Relaxed structures: I4/mmm Sr4P2O(001) on P42/mmc PtS(101)

2 cells of Sr4P2O(001) on 2 of PtS(101), with [110] along [010]; the film is strained by +3.8% and +2.5% in the plane and −1.4% along its normal. The learned potential PET-MAD placed the film on the substrate, for up to three pairs of terminations. DFT then relaxed up to 6 Å on each side of the interface, with the rest of the substrate held and the rest of the film rigid, and the same atoms of each slab alone.

The interface (6 O, 12 P, 32 Pt, 32 S and 24 Sr atoms), relaxed in r2SCAN+rVV10:
106
Lattice="6.9529 0 0 0 7.0396 0 0 0 60.48" pbc="T T F"
S 0 3.448 7.813
S 3.476 3.448 7.813
Pt 1.737 2.14 8.604
Pt 5.214 2.14 8.604
Pt 0.003 5.553 8.621
Pt 3.479 5.553 8.621
S 0.001 0.762 9.269
S 3.477 0.762 9.269
S 0.002 5.122 10.824
S 3.478 5.122 10.824
Pt 0 0.27 11.543
Pt 3.477 0.27 11.543
Pt 1.74 3.781 11.539
Pt 5.217 3.781 11.539
S 0.002 2.452 12.3
S 3.478 2.452 12.3
S 0 6.826 13.805
S 3.476 6.826 13.805
Pt 0 1.975 14.561
Pt 3.476 1.975 14.561
Pt 1.738 5.495 14.561
Pt 5.215 5.495 14.561
S 0 4.164 15.317
S 3.476 4.164 15.317
S 0 1.503 16.828
S 3.476 1.503 16.828
Pt 1.738 0.172 17.584
Pt 5.215 0.172 17.584
Pt 0 3.692 17.584
Pt 3.476 3.692 17.584
S 0 5.881 18.34
S 3.476 5.881 18.34
S 0 3.22 19.851
S 3.476 3.22 19.851
Pt 1.738 1.889 20.607
Pt 5.215 1.889 20.607
Pt 0 5.409 20.607
Pt 3.476 5.409 20.607
S 0 0.558 21.363
S 3.476 0.558 21.363
S 0 4.937 22.874
S 3.476 4.937 22.874
Pt 0 0.086 23.63
Pt 3.476 0.086 23.63
Pt 1.738 3.606 23.63
Pt 5.215 3.606 23.63
S 0 2.275 24.386
S 3.476 2.275 24.386
S 3.488 6.667 25.902
S 6.951 6.667 25.901
Pt 0.025 1.828 26.652
Pt 3.463 1.829 26.654
Pt 1.744 5.349 26.677
Pt 5.22 5.325 26.685
S 0.038 4 27.443
S 3.451 4.001 27.445
S 3.532 1.313 28.886
S 6.922 1.311 28.884
Pt 5.227 6.905 29.417
Pt 1.752 6.963 29.525
Pt 3.814 3.529 29.74
Pt 6.637 3.525 29.738
S 0.003 5.679 30.4
S 3.499 5.683 30.409
Sr 1.75 2.463 31.519
P 5.224 3.116 31.772
Sr 5.25 0.027 32.405
P 1.728 0.161 33.299
O 5.217 0.055 35.1
Sr 0.085 5.383 35.091
Sr 3.397 5.382 35.07
Sr 0.053 1.822 35.16
Sr 3.425 1.815 35.154
O 1.743 3.603 35.38
P 1.742 0.075 37.195
P 5.219 3.595 37.195
Sr 5.216 0.075 37.84
Sr 1.74 3.595 37.84
Sr 1.739 0.075 40.203
Sr 5.215 3.595 40.203
P 5.215 0.075 40.849
P 1.738 3.595 40.849
O 1.741 0.077 42.953
Sr 0.003 1.835 42.953
Sr 3.479 1.835 42.953
O 5.217 3.597 42.953
Sr 0.003 5.355 42.953
Sr 3.479 5.355 42.953
P 5.219 0.075 45.059
P 1.742 3.595 45.059
Sr 1.74 0.075 45.705
Sr 5.216 3.595 45.705
Sr 5.215 0.075 48.067
Sr 1.739 3.595 48.067
P 1.738 0.075 48.713
P 5.215 3.595 48.713
Sr 0.003 1.831 50.862
Sr 3.478 1.834 50.862
Sr 0.001 5.354 50.862
Sr 3.479 5.351 50.862
O 5.22 0.075 50.954
O 1.743 3.595 50.954
P 1.744 0.061 52.957
P 5.22 3.58 52.957
Sr 5.215 0.088 53.514
Sr 1.739 3.608 53.514

The strained slab of I4/mmm Sr4P2O(001) alone (6 O, 12 P and 24 Sr atoms), relaxed in r2SCAN+rVV10:
42
Lattice="6.9529 0 0 0 7.0396 0 0 0 34.56" pbc="T T F"
Sr 1.691 4.048 6.764
Sr 5.366 7.035 6.763
P 1.727 0.135 7.299
P 5.3 3.908 7.299
O 5.258 0.259 9.286
Sr 0.042 2.021 9.321
Sr 3.518 2.021 9.259
O 1.781 3.784 9.286
Sr 3.514 5.547 9.435
Sr 0.037 5.536 9.506
P 1.788 0.263 11.527
P 5.264 3.783 11.527
Sr 5.262 0.263 12.173
Sr 1.785 3.782 12.173
Sr 1.784 0.262 14.535
Sr 5.261 3.782 14.535
P 5.26 0.262 15.181
P 1.783 3.782 15.181
O 1.786 0.264 17.285
Sr 0.048 2.023 17.286
Sr 3.524 2.023 17.285
O 5.263 3.784 17.285
Sr 0.048 5.542 17.285
Sr 3.524 5.543 17.286
P 5.264 0.263 19.392
P 1.788 3.783 19.392
Sr 1.785 0.263 20.037
Sr 5.262 3.782 20.037
Sr 5.261 0.262 22.399
Sr 1.784 3.782 22.399
P 1.783 0.262 23.046
P 5.26 3.782 23.046
Sr 0.048 2.018 25.195
Sr 3.523 2.021 25.194
Sr 0.047 5.541 25.194
Sr 3.525 5.538 25.195
O 5.265 0.262 25.287
O 1.788 3.782 25.287
P 1.789 0.248 27.29
P 5.266 3.768 27.29
Sr 5.261 0.276 27.846
Sr 1.784 3.796 27.846
